Relaxed structures from a DFT study of O on S's site in free-standing monolayer 2H-MoS2

They can include metastable forms and reference structures, such as a clean host or a free molecule. Learned potentials proposed many of the starting structures, and made any amorphous part.

A slab (Mo36OS71, charge +2, net moment 2 μB), relaxed in r2SCAN+rVV10:
108
Lattice="19.0338 0 0 -9.5169 16.4837 0 0 0 19" pbc="T T F"
S 0.002 1.829 7.837
S 3.172 1.846 7.996
S 6.346 1.834 8.037
S 9.515 1.832 8.045
S 12.692 1.838 8.033
S 15.868 1.842 7.992
S -1.594 4.573 7.993
S 1.598 4.569 7.996
S 4.762 4.579 8.033
S 7.931 4.582 8.048
S 11.104 4.579 8.046
S 14.269 4.58 8.03
S -3.172 7.322 8.034
S -0.001 7.328 8.017
S 3.175 7.325 8.036
S 6.349 7.325 8.048
S 12.687 7.329 8.047
S -4.764 10.07 8.044
S -1.589 10.076 8.037
S 1.591 10.072 8.036
S 4.759 10.07 8.045
S 7.931 10.074 8.048
S 11.105 10.071 8.049
S -6.348 12.823 8.037
S -3.171 12.818 8.039
S -0.003 12.818 8.038
S 3.173 12.821 8.036
S 6.352 12.819 8.035
S 9.516 12.813 8.033
S -7.937 15.562 7.997
S -4.756 15.564 8.02
S -1.586 15.571 8.038
S 1.587 15.568 8.036
S 4.755 15.564 8.018
S 7.944 15.565 7.993
S 9.515 7.324 8.053
Mo 15.88 0.011 9.549
Mo 0.002 0.077 9.497
Mo -1.517 2.708 9.495
Mo 1.517 2.706 9.5
Mo 3.159 0.013 9.553
Mo 6.334 0 9.588
Mo 12.698 0.004 9.584
Mo 4.743 2.745 9.58
Mo 7.927 2.75 9.6
Mo 11.108 2.746 9.598
Mo 14.298 2.745 9.575
Mo -3.164 5.478 9.576
Mo 0.003 5.475 9.55
Mo 3.164 5.48 9.579
Mo 6.337 5.49 9.601
Mo 9.519 5.491 9.607
Mo 12.695 5.493 9.598
Mo -4.753 8.236 9.598
Mo -1.582 8.235 9.585
Mo 1.58 8.233 9.585
Mo 4.758 8.235 9.6
Mo 7.93 8.245 9.607
Mo 11.102 8.242 9.607
Mo -6.346 10.996 9.601
Mo -3.176 10.987 9.596
Mo 0.003 10.984 9.593
Mo 3.173 10.991 9.595
Mo 6.345 10.994 9.599
Mo 9.518 10.993 9.601
Mo -4.762 13.741 9.588
Mo -1.587 13.74 9.594
Mo 1.586 13.736 9.592
Mo 4.766 13.74 9.585
Mo -7.941 13.752 9.58
Mo 7.941 13.755 9.578
Mo 0.002 16.481 9.595
O -0.002 1.829 10.561
S 3.097 1.839 11.101
S 6.325 1.83 11.144
S 12.715 1.833 11.14
S 15.941 1.835 11.097
S -1.552 4.513 11.096
S 1.553 4.509 11.099
S 4.738 4.566 11.144
S 14.294 4.566 11.14
S -3.157 7.304 11.142
S -0.002 7.295 11.129
S 3.159 7.309 11.143
S -1.585 10.067 11.146
S 1.588 10.064 11.147
S -6.356 12.844 11.145
S -3.176 12.824 11.148
S -0.001 12.818 11.148
S 3.178 12.829 11.146
S 6.358 12.841 11.142
S 9.515 12.841 11.143
S -7.97 15.632 11.098
S -4.785 15.581 11.132
S -1.594 15.573 11.148
S 1.598 15.569 11.146
S 4.784 15.582 11.126
S 7.974 15.635 11.098
S 9.517 1.827 11.153
S 7.925 4.577 11.159
S 11.113 4.573 11.158
S 6.341 7.322 11.159
S 9.515 7.324 11.163
S 12.696 7.324 11.158
S -4.759 10.071 11.154
S 4.755 10.073 11.153
S 7.929 10.083 11.159
S 11.106 10.079 11.159

A slab (Mo36OS71, charge +1, net moment 1 μB), relaxed in r2SCAN+rVV10:
108
Lattice="19.0338 0 0 -9.5169 16.4837 0 0 0 19" pbc="T T F"
S 0.001 1.831 7.837
S 3.173 1.844 7.994
S 6.345 1.836 8.037
S 9.518 1.835 8.046
S 12.692 1.836 8.036
S 15.864 1.843 7.994
S -1.595 4.572 7.994
S 1.597 4.572 7.995
S 4.766 4.583 8.033
S 11.102 4.581 8.05
S 14.27 4.583 8.033
S -3.175 7.323 8.037
S 0 7.331 8.019
S 3.176 7.323 8.037
S -4.761 10.072 8.047
S -1.587 10.074 8.039
S 1.589 10.074 8.039
S 4.762 10.072 8.046
S -6.348 12.819 8.038
S -3.172 12.819 8.039
S 0.001 12.82 8.04
S 3.174 12.819 8.039
S 6.349 12.819 8.037
S 9.518 12.813 8.033
S -7.941 15.563 7.995
S -4.753 15.566 8.019
S -1.584 15.569 8.039
S 1.586 15.569 8.039
S 4.755 15.565 8.019
S 7.943 15.562 7.995
S 7.934 4.581 8.05
S 6.348 7.327 8.05
S 9.518 7.326 8.056
S 12.687 7.327 8.05
S 7.933 10.071 8.05
S 11.103 10.071 8.051
Mo 3.157 0.01 9.549
Mo 15.878 0.009 9.549
Mo 0.001 0.078 9.496
Mo -1.518 2.708 9.496
Mo 1.52 2.709 9.496
Mo 0.001 5.476 9.549
Mo 6.337 0.002 9.586
Mo 9.518 0.001 9.596
Mo 12.698 0.002 9.585
Mo 4.741 2.748 9.577
Mo 7.927 2.747 9.6
Mo 11.11 2.747 9.599
Mo 14.296 2.747 9.577
Mo -3.162 5.478 9.577
Mo 3.164 5.478 9.577
Mo 6.341 5.492 9.6
Mo 9.518 5.494 9.608
Mo 12.694 5.492 9.6
Mo -4.755 8.237 9.6
Mo -1.583 8.234 9.586
Mo 1.585 8.233 9.586
Mo 4.757 8.237 9.6
Mo 7.931 8.243 9.608
Mo 11.105 8.242 9.608
Mo -6.346 10.994 9.6
Mo -3.172 10.988 9.596
Mo 0.001 10.987 9.594
Mo 3.174 10.989 9.596
Mo 6.348 10.993 9.6
Mo 9.517 10.994 9.601
Mo -4.763 13.743 9.586
Mo -1.587 13.737 9.594
Mo 1.589 13.737 9.593
Mo 4.766 13.743 9.585
Mo -7.94 13.752 9.578
Mo 7.941 13.753 9.578
O 0 1.832 10.559
S 3.098 1.836 11.096
S 6.322 1.831 11.141
S 12.714 1.831 11.141
S 15.938 1.835 11.096
S -1.551 4.512 11.096
S 1.552 4.511 11.096
S 4.741 4.568 11.14
S 14.295 4.568 11.14
S -3.159 7.305 11.141
S 0.001 7.297 11.127
S 3.161 7.306 11.141
S -1.584 10.065 11.146
S 1.586 10.065 11.145
S -6.355 12.842 11.141
S -3.178 12.826 11.146
S 0.001 12.821 11.147
S 3.18 12.826 11.145
S 6.357 12.842 11.141
S 9.517 12.843 11.141
S -7.972 15.632 11.095
S -4.783 15.583 11.127
S -1.593 15.571 11.145
S 1.595 15.571 11.145
S 4.785 15.583 11.126
S 7.973 15.632 11.096
S 9.518 1.83 11.152
S 7.926 4.575 11.158
S 11.11 4.574 11.158
S 6.339 7.323 11.158
S 9.518 7.326 11.163
S 12.696 7.323 11.158
S -4.756 10.074 11.153
S 4.758 10.074 11.152
S 7.931 10.081 11.158
S 11.104 10.081 11.158

A slab (Mo36OS71), relaxed in r2SCAN+rVV10:
108
Lattice="19.0338 0 0 -9.5169 16.4837 0 0 0 19" pbc="T T F"
S 0.002 1.831 7.844
S 3.171 1.844 7.994
S 6.342 1.836 8.032
S 9.518 1.834 8.039
S 12.694 1.836 8.03
S 15.867 1.843 7.992
S -1.594 4.57 7.992
S 1.595 4.569 7.994
S 4.763 4.581 8.028
S 7.932 4.579 8.042
S 11.103 4.579 8.041
S 14.272 4.581 8.027
S -3.174 7.32 8.03
S 0 7.327 8.016
S 3.175 7.32 8.031
S 6.346 7.326 8.042
S 9.517 7.326 8.046
S 12.688 7.326 8.041
S -4.761 10.072 8.04
S -1.588 10.072 8.034
S 1.588 10.072 8.033
S 4.762 10.071 8.04
S 7.932 10.072 8.042
S 11.103 10.073 8.042
S -6.35 12.822 8.032
S -3.174 12.819 8.034
S 0 12.82 8.035
S 3.175 12.819 8.033
S 6.351 12.822 8.031
S 9.518 12.816 8.028
S -7.942 15.565 7.994
S -4.756 15.567 8.017
S -1.586 15.57 8.034
S 1.587 15.57 8.033
S 4.758 15.567 8.015
S 7.945 15.565 7.993
Mo 15.88 0.01 9.549
Mo 0.002 0.077 9.5
Mo -1.518 2.708 9.498
Mo 1.52 2.708 9.5
Mo 0 5.474 9.55
Mo 3.156 0.01 9.551
Mo 6.336 0.003 9.584
Mo 9.518 0.001 9.591
Mo 12.7 0.003 9.582
Mo 4.74 2.749 9.577
Mo 7.926 2.747 9.595
Mo 11.11 2.747 9.593
Mo 14.297 2.748 9.575
Mo -3.163 5.476 9.575
Mo 3.164 5.476 9.576
Mo 6.341 5.492 9.595
Mo 9.518 5.493 9.6
Mo 12.694 5.492 9.594
Mo -4.755 8.236 9.594
Mo -1.584 8.232 9.582
Mo 1.584 8.232 9.583
Mo 4.755 8.236 9.594
Mo 7.93 8.242 9.6
Mo 11.104 8.242 9.6
Mo -6.347 10.994 9.595
Mo -3.173 10.988 9.591
Mo 0 10.986 9.589
Mo 3.174 10.988 9.591
Mo 6.348 10.994 9.594
Mo 9.517 10.994 9.595
Mo -4.765 13.743 9.584
Mo -1.588 13.737 9.589
Mo 1.589 13.737 9.589
Mo 4.767 13.743 9.582
Mo -7.941 13.753 9.577
Mo 7.943 13.753 9.576
O 0.002 1.831 10.574
S 3.098 1.837 11.101
S 6.322 1.832 11.141
S 9.519 1.83 11.148
S 12.715 1.832 11.139
S 15.939 1.836 11.1
S -1.552 4.511 11.1
S 1.552 4.51 11.101
S 4.742 4.569 11.141
S 14.293 4.568 11.139
S -3.161 7.304 11.14
S 0 7.295 11.126
S 3.161 7.305 11.14
S -4.757 10.073 11.149
S -1.585 10.064 11.142
S 1.586 10.064 11.142
S 4.758 10.074 11.148
S -6.356 12.841 11.141
S -3.179 12.825 11.143
S 0.001 12.82 11.144
S 3.18 12.826 11.142
S 6.358 12.841 11.14
S 9.517 12.841 11.141
S -7.972 15.632 11.101
S -4.784 15.583 11.128
S -1.593 15.571 11.143
S 1.595 15.571 11.142
S 4.786 15.583 11.125
S 7.974 15.632 11.1
S 7.926 4.575 11.153
S 11.11 4.575 11.152
S 6.339 7.323 11.153
S 9.517 7.326 11.156
S 12.695 7.322 11.152
S 7.931 10.08 11.153
S 11.103 10.079 11.153

A slab (Mo36OS71), relaxed in HSE06:
108
Lattice="18.902 0 0 -9.451 16.3696 0 0 0 19" pbc="T T F"
S 0 1.819 7.852
S 3.148 1.832 7.996
S 6.298 1.824 8.037
S 9.451 1.822 8.047
S 12.604 1.824 8.037
S 15.755 1.832 7.997
S -1.585 4.538 7.997
S 1.584 4.538 7.997
S 7.877 4.549 8.05
S 11.025 4.549 8.05
S 4.731 4.55 8.032
S 14.171 4.55 8.032
S -3.153 7.271 8.037
S 0 7.278 8.021
S 3.153 7.271 8.037
S 6.302 7.276 8.05
S 12.599 7.276 8.05
S -4.729 10.002 8.047
S -1.577 10.003 8.04
S 1.577 10.003 8.04
S 4.728 10.002 8.047
S 7.876 10.002 8.05
S 11.025 10.002 8.05
S -6.306 12.732 8.037
S -3.152 12.73 8.04
S 0 12.732 8.042
S 3.152 12.731 8.04
S 6.306 12.732 8.037
S 9.451 12.726 8.032
S -7.888 15.456 7.997
S -4.723 15.459 8.021
S -1.575 15.462 8.04
S 1.575 15.462 8.04
S 4.723 15.459 8.021
S 7.889 15.456 7.997
S 9.451 7.275 8.054
Mo 3.134 0.01 9.546
Mo 15.769 0.01 9.546
Mo 0.001 0.076 9.496
Mo -1.51 2.69 9.496
Mo 1.51 2.69 9.496
Mo -0.001 5.437 9.546
Mo 6.291 0.003 9.58
Mo 9.451 0.002 9.59
Mo 12.611 0.003 9.58
Mo 4.706 2.731 9.572
Mo 7.87 2.728 9.593
Mo 11.032 2.728 9.593
Mo 14.196 2.73 9.572
Mo 3.143 5.439 9.572
Mo 15.759 5.439 9.572
Mo 6.297 5.454 9.593
Mo 9.451 5.456 9.6
Mo 12.605 5.454 9.593
Mo -4.723 8.18 9.593
Mo -1.574 8.175 9.58
Mo 1.573 8.175 9.58
Mo 4.722 8.18 9.593
Mo 7.875 8.185 9.6
Mo 11.027 8.185 9.6
Mo -6.304 10.918 9.593
Mo -3.152 10.912 9.59
Mo 0 10.91 9.587
Mo 3.152 10.912 9.59
Mo 6.303 10.918 9.593
Mo 9.451 10.918 9.593
Mo -4.733 13.648 9.58
Mo -1.578 13.643 9.587
Mo 1.577 13.643 9.587
Mo 4.733 13.648 9.58
Mo 7.887 13.657 9.572
Mo 11.014 13.657 9.572
O 0.001 1.818 10.56
S 3.077 1.824 11.088
S 6.276 1.82 11.129
S 9.451 1.818 11.139
S 12.626 1.82 11.129
S 15.825 1.823 11.088
S -1.543 4.481 11.088
S 1.542 4.481 11.088
S 4.708 4.537 11.129
S 7.87 4.544 11.144
S 11.032 4.543 11.144
S 14.194 4.537 11.129
S 0 7.244 11.115
S -3.139 7.254 11.129
S 3.139 7.254 11.129
S 6.294 7.272 11.144
S 9.451 7.275 11.148
S 12.607 7.272 11.144
S -4.725 10.004 11.139
S -1.574 9.994 11.132
S 1.574 9.994 11.132
S 4.725 10.004 11.139
S 7.875 10.011 11.144
S 11.026 10.011 11.144
S -3.158 12.737 11.132
S 0 12.732 11.134
S 3.158 12.737 11.132
S -6.314 12.753 11.129
S 6.313 12.753 11.129
S 9.451 12.753 11.129
S -7.916 15.521 11.088
S -4.752 15.476 11.115
S -1.584 15.464 11.132
S 1.584 15.464 11.132
S 4.752 15.476 11.115
S 7.917 15.522 11.088

A slab (Mo36OS71, charge -1, net moment 1 μB), relaxed in r2SCAN+rVV10:
108
Lattice="19.0338 0 0 -9.5169 16.4837 0 0 0 19" pbc="T T F"
S 0 1.831 7.828
S 3.174 1.843 7.987
S 6.347 1.836 8.037
S 12.689 1.835 8.039
S 15.86 1.843 7.986
S -1.598 4.573 7.985
S 1.598 4.574 7.987
S 4.767 4.584 8.031
S 14.266 4.584 8.033
S -3.176 7.324 8.038
S -0.001 7.334 8.017
S 3.177 7.324 8.037
S -1.588 10.073 8.043
S 1.589 10.075 8.043
S -6.348 12.816 8.038
S -3.171 12.818 8.043
S -0.001 12.821 8.046
S 3.172 12.817 8.043
S 6.349 12.817 8.038
S 9.516 12.81 8.032
S -7.94 15.56 7.987
S -4.753 15.565 8.018
S -1.584 15.568 8.043
S 1.585 15.569 8.044
S 4.752 15.564 8.018
S 7.94 15.559 7.988
S 9.517 1.835 8.053
S 7.934 4.58 8.058
S 11.102 4.581 8.058
S 6.349 7.327 8.057
S 9.516 7.326 8.066
S 12.686 7.326 8.058
S -4.762 10.071 8.053
S 4.761 10.072 8.052
S 7.932 10.068 8.058
S 11.103 10.069 8.058
Mo 3.155 0.011 9.542
Mo 15.879 0.01 9.543
Mo 0.001 0.078 9.485
Mo -1.52 2.708 9.483
Mo 1.518 2.708 9.485
Mo -0.001 5.475 9.541
Mo 6.335 0.003 9.586
Mo 9.517 0.001 9.601
Mo 12.699 0.002 9.587
Mo 4.74 2.749 9.574
Mo 7.926 2.746 9.604
Mo 11.11 2.746 9.605
Mo 14.297 2.747 9.575
Mo -3.162 5.477 9.574
Mo 3.164 5.477 9.573
Mo 6.34 5.491 9.605
Mo 9.517 5.493 9.617
Mo 12.694 5.491 9.606
Mo -4.754 8.237 9.605
Mo -1.584 8.232 9.586
Mo 1.585 8.233 9.585
Mo 4.755 8.236 9.604
Mo 7.93 8.242 9.617
Mo 11.104 8.242 9.617
Mo -6.347 10.994 9.605
Mo -3.173 10.988 9.6
Mo 0 10.987 9.597
Mo 3.173 10.988 9.6
Mo 6.347 10.995 9.605
Mo 9.517 10.994 9.606
Mo -4.765 13.742 9.586
Mo -1.588 13.737 9.597
Mo 1.588 13.737 9.597
Mo 4.766 13.742 9.586
Mo 7.941 13.752 9.575
Mo 11.092 13.752 9.575
O -0.002 1.832 10.554
S 3.092 1.837 11.089
S 6.318 1.831 11.142
S 12.718 1.83 11.142
S 15.944 1.836 11.09
S -1.549 4.506 11.089
S 1.551 4.507 11.087
S 4.735 4.566 11.139
S 14.298 4.566 11.14
S -3.156 7.302 11.142
S 0 7.291 11.122
S 3.158 7.301 11.141
S -1.584 10.061 11.147
S 1.585 10.063 11.147
S -6.358 12.844 11.142
S -3.18 12.827 11.147
S 3.181 12.826 11.147
S 6.359 12.845 11.142
S 9.516 12.847 11.14
S -7.974 15.636 11.088
S -4.791 15.586 11.123
S -1.597 15.571 11.147
S 1.597 15.572 11.148
S 4.789 15.585 11.124
S 7.976 15.634 11.089
S 9.516 1.83 11.157
S 7.923 4.572 11.163
S 11.112 4.573 11.164
S 6.337 7.321 11.163
S 9.516 7.326 11.172
S 12.698 7.32 11.164
S -4.757 10.074 11.157
S 4.756 10.074 11.156
S 7.93 10.081 11.164
S 11.105 10.083 11.164
S -0.001 12.821 11.15

A slab (Mo36OS71, charge -1, net moment 1 μB), relaxed in r2SCAN+rVV10:
108
Lattice="19.0338 0 0 -9.5169 16.4837 0 0 0 19" pbc="T T F"
S 0.001 1.831 7.834
S 3.174 1.843 7.991
S 6.346 1.836 8.037
S 9.517 1.834 8.049
S 12.69 1.834 8.037
S 15.862 1.843 7.989
S -1.597 4.572 7.989
S 1.597 4.574 7.991
S 4.766 4.583 8.032
S 14.268 4.582 8.033
S -3.176 7.323 8.037
S -0.001 7.332 8.018
S 3.176 7.323 8.036
S -4.762 10.071 8.05
S -1.588 10.073 8.041
S 1.588 10.075 8.041
S 4.761 10.071 8.05
S -6.349 12.817 8.038
S -3.172 12.819 8.042
S -0.001 12.821 8.043
S 3.172 12.817 8.041
S 6.349 12.819 8.037
S 9.516 12.812 8.032
S -7.939 15.562 7.992
S -4.754 15.565 8.02
S -1.585 15.568 8.042
S 1.586 15.569 8.041
S 4.753 15.565 8.019
S 7.942 15.56 7.991
S 7.934 4.579 8.054
S 11.102 4.58 8.054
S 6.348 7.327 8.054
S 9.516 7.326 8.06
S 12.687 7.326 8.054
S 7.931 10.069 8.054
S 11.103 10.071 8.054
Mo 3.156 0.011 9.546
Mo 15.879 0.01 9.545
Mo 0.002 0.078 9.491
Mo -1.52 2.708 9.488
Mo 1.519 2.708 9.49
Mo -0.001 5.475 9.545
Mo 6.336 0.003 9.586
Mo 9.517 0 9.598
Mo 12.699 0.002 9.586
Mo 4.741 2.749 9.576
Mo 7.926 2.746 9.602
Mo 11.11 2.745 9.602
Mo 14.296 2.746 9.576
Mo -3.162 5.476 9.576
Mo 3.164 5.477 9.575
Mo 6.34 5.492 9.602
Mo 9.517 5.493 9.612
Mo 12.694 5.491 9.602
Mo -4.755 8.237 9.602
Mo -1.585 8.232 9.585
Mo 1.584 8.233 9.585
Mo 4.754 8.236 9.602
Mo 7.93 8.242 9.612
Mo 11.104 8.242 9.612
Mo -6.347 10.994 9.602
Mo -3.173 10.988 9.598
Mo 0 10.987 9.595
Mo 3.173 10.988 9.598
Mo 6.347 10.994 9.602
Mo 9.516 10.994 9.602
Mo -4.765 13.742 9.586
Mo -1.588 13.737 9.596
Mo 1.588 13.737 9.595
Mo 4.766 13.742 9.586
Mo 7.941 13.752 9.576
Mo 11.092 13.751 9.577
O 0.001 1.832 10.56
S 3.095 1.837 11.093
S 6.32 1.831 11.142
S 12.717 1.829 11.141
S 15.942 1.836 11.093
S -1.55 4.506 11.093
S 1.552 4.508 11.091
S 4.737 4.568 11.14
S 14.296 4.566 11.139
S -3.158 7.303 11.141
S -0.001 7.293 11.124
S 3.158 7.302 11.141
S -1.585 10.062 11.145
S 1.585 10.063 11.145
S -6.357 12.842 11.142
S -3.179 12.826 11.146
S -0.001 12.82 11.148
S 3.18 12.826 11.146
S 6.358 12.844 11.142
S 9.515 12.844 11.141
S -7.973 15.634 11.093
S -4.788 15.585 11.125
S -1.595 15.57 11.146
S 1.596 15.571 11.146
S 4.787 15.584 11.124
S 7.976 15.633 11.092
S 9.517 1.829 11.154
S 7.924 4.573 11.159
S 11.111 4.574 11.159
S 6.338 7.322 11.159
S 9.516 7.326 11.166
S 12.697 7.321 11.159
S -4.758 10.074 11.154
S 4.756 10.074 11.153
S 7.93 10.08 11.16
S 11.104 10.082 11.16

A slab (Mo36OS71, charge -2), relaxed in r2SCAN+rVV10:
108
Lattice="19.0338 0 0 -9.5169 16.4837 0 0 0 19" pbc="T T F"
S 0 1.831 7.837
S 3.174 1.844 7.995
S 6.344 1.836 8.041
S 12.69 1.836 8.041
S 15.861 1.843 7.995
S -1.597 4.574 7.995
S 1.597 4.574 7.996
S 4.765 4.583 8.037
S 14.269 4.583 8.037
S -3.176 7.323 8.041
S 0 7.331 8.024
S 3.175 7.323 8.041
S -1.588 10.074 8.046
S 1.588 10.074 8.045
S -6.349 12.819 8.042
S -3.173 12.819 8.046
S 0 12.821 8.047
S 3.173 12.819 8.046
S 6.349 12.819 8.041
S 9.517 12.813 8.037
S -7.94 15.561 7.996
S -4.754 15.565 8.024
S -1.585 15.569 8.046
S 1.585 15.569 8.046
S 4.754 15.565 8.024
S 7.941 15.561 7.995
S 9.517 1.834 8.053
S 7.933 4.58 8.057
S 11.101 4.58 8.057
S 6.347 7.327 8.057
S 9.517 7.326 8.062
S 12.687 7.327 8.057
S -4.761 10.072 8.053
S 4.761 10.072 8.053
S 7.931 10.071 8.056
S 11.103 10.071 8.057
Mo 3.154 0.011 9.548
Mo 15.88 0.01 9.548
Mo 0 0.078 9.492
Mo -1.519 2.708 9.491
Mo 1.519 2.708 9.492
Mo 0 5.474 9.548
Mo 6.336 0.004 9.588
Mo 9.517 0.001 9.6
Mo 12.698 0.003 9.588
Mo 4.74 2.748 9.579
Mo 7.925 2.746 9.603
Mo 11.109 2.746 9.603
Mo 14.294 2.748 9.579
Mo -3.163 5.479 9.579
Mo 3.163 5.478 9.579
Mo 6.34 5.492 9.603
Mo 9.517 5.494 9.611
Mo 12.693 5.492 9.603
Mo -4.755 8.237 9.603
Mo -1.585 8.233 9.588
Mo 1.585 8.233 9.588
Mo 4.755 8.237 9.603
Mo 7.93 8.242 9.611
Mo 11.103 8.242 9.611
Mo -6.347 10.995 9.603
Mo -3.173 10.989 9.6
Mo 0 10.987 9.597
Mo 3.173 10.988 9.599
Mo 6.347 10.995 9.603
Mo 9.517 10.994 9.603
Mo -4.766 13.742 9.588
Mo -1.588 13.737 9.597
Mo 1.588 13.737 9.597
Mo 4.766 13.742 9.588
Mo -7.94 13.752 9.579
Mo 7.941 13.752 9.579
O -0.001 1.832 10.559
S 3.093 1.838 11.093
S 6.319 1.831 11.141
S 12.715 1.831 11.141
S 15.94 1.837 11.094
S -1.552 4.508 11.093
S 1.551 4.507 11.093
S 4.738 4.567 11.139
S 14.296 4.567 11.139
S -3.159 7.304 11.141
S 0 7.293 11.124
S 3.159 7.304 11.141
S -1.585 10.063 11.145
S 1.585 10.063 11.145
S -6.357 12.843 11.141
S -3.18 12.827 11.145
S 0 12.821 11.148
S 3.18 12.827 11.145
S 6.357 12.843 11.141
S 9.517 12.844 11.14
S -7.975 15.634 11.092
S -4.788 15.585 11.124
S -1.596 15.572 11.145
S 1.595 15.571 11.145
S 4.788 15.585 11.124
S 7.976 15.633 11.093
S 9.517 1.83 11.153
S 7.924 4.575 11.158
S 11.11 4.575 11.158
S 6.338 7.322 11.158
S 9.517 7.326 11.163
S 12.696 7.322 11.158
S -4.757 10.074 11.153
S 4.758 10.074 11.152
S 7.931 10.081 11.158
S 11.103 10.081 11.158

A slab (Mo36OS71, charge -2, net moment 2 μB), relaxed in r2SCAN+rVV10:
108
Lattice="19.0338 0 0 -9.5169 16.4837 0 0 0 19" pbc="T T F"
S 0.001 1.83 7.834
S 3.175 1.843 7.993
S 6.345 1.835 8.041
S 12.69 1.835 8.042
S 15.86 1.843 7.994
S -1.597 4.574 7.994
S 1.597 4.574 7.994
S 4.767 4.583 8.036
S 14.268 4.583 8.038
S -3.176 7.323 8.041
S 0 7.332 8.023
S 3.176 7.323 8.041
S -1.588 10.074 8.046
S 1.588 10.074 8.046
S -6.348 12.818 8.041
S -3.172 12.818 8.046
S 0 12.82 8.048
S 3.173 12.818 8.046
S 6.349 12.818 8.041
S 9.517 12.811 8.037
S -7.94 15.56 7.993
S -4.753 15.565 8.023
S -1.584 15.569 8.046
S 1.585 15.569 8.047
S 4.754 15.565 8.024
S 7.94 15.56 7.994
S 9.518 1.834 8.054
S 7.933 4.58 8.058
S 11.101 4.58 8.059
S 6.347 7.327 8.058
S 9.517 7.326 8.064
S 12.687 7.327 8.059
S -4.761 10.071 8.054
S 4.762 10.071 8.054
S 7.931 10.07 8.058
S 11.103 10.07 8.059
Mo 3.155 0.01 9.546
Mo 15.879 0.01 9.548
Mo 0.001 0.077 9.489
Mo -1.519 2.708 9.489
Mo 1.519 2.708 9.489
Mo 0 5.474 9.547
Mo 6.336 0.003 9.587
Mo 9.517 0 9.601
Mo 12.698 0.003 9.589
Mo 4.741 2.747 9.577
Mo 7.925 2.746 9.604
Mo 11.11 2.746 9.604
Mo 14.295 2.747 9.579
Mo -3.163 5.478 9.578
Mo 3.164 5.477 9.578
Mo 6.34 5.492 9.604
Mo 9.517 5.494 9.614
Mo 12.694 5.492 9.605
Mo -4.754 8.237 9.604
Mo -1.584 8.232 9.588
Mo 1.585 8.232 9.588
Mo 4.755 8.236 9.604
Mo 7.93 8.242 9.614
Mo 11.104 8.242 9.614
Mo -6.346 10.995 9.604
Mo -3.173 10.988 9.6
Mo 0 10.987 9.598
Mo 3.174 10.988 9.6
Mo 6.347 10.994 9.604
Mo 9.517 10.994 9.604
Mo -4.765 13.742 9.588
Mo -1.587 13.737 9.598
Mo 1.588 13.737 9.598
Mo 4.766 13.742 9.588
Mo -7.94 13.751 9.578
Mo 7.941 13.752 9.578
O 0 1.831 10.556
S 3.093 1.837 11.09
S 6.319 1.831 11.141
S 12.716 1.831 11.142
S 15.942 1.837 11.092
S -1.551 4.507 11.091
S 1.552 4.506 11.091
S 4.738 4.566 11.139
S 14.296 4.567 11.14
S -3.159 7.303 11.142
S 0 7.291 11.124
S 3.159 7.303 11.141
S -1.584 10.063 11.146
S 1.585 10.063 11.146
S -6.357 12.843 11.141
S -3.18 12.827 11.146
S 0 12.82 11.149
S 3.181 12.827 11.146
S 6.358 12.843 11.141
S 9.517 12.844 11.139
S -7.975 15.634 11.09
S -4.788 15.585 11.123
S -1.596 15.571 11.145
S 1.596 15.571 11.146
S 4.789 15.584 11.124
S 7.976 15.633 11.092
S 9.517 1.83 11.154
S 7.924 4.574 11.159
S 11.11 4.574 11.16
S 6.337 7.322 11.159
S 9.517 7.326 11.166
S 12.697 7.322 11.16
S -4.757 10.074 11.154
S 4.757 10.073 11.154
S 7.931 10.081 11.159
S 11.104 10.082 11.159
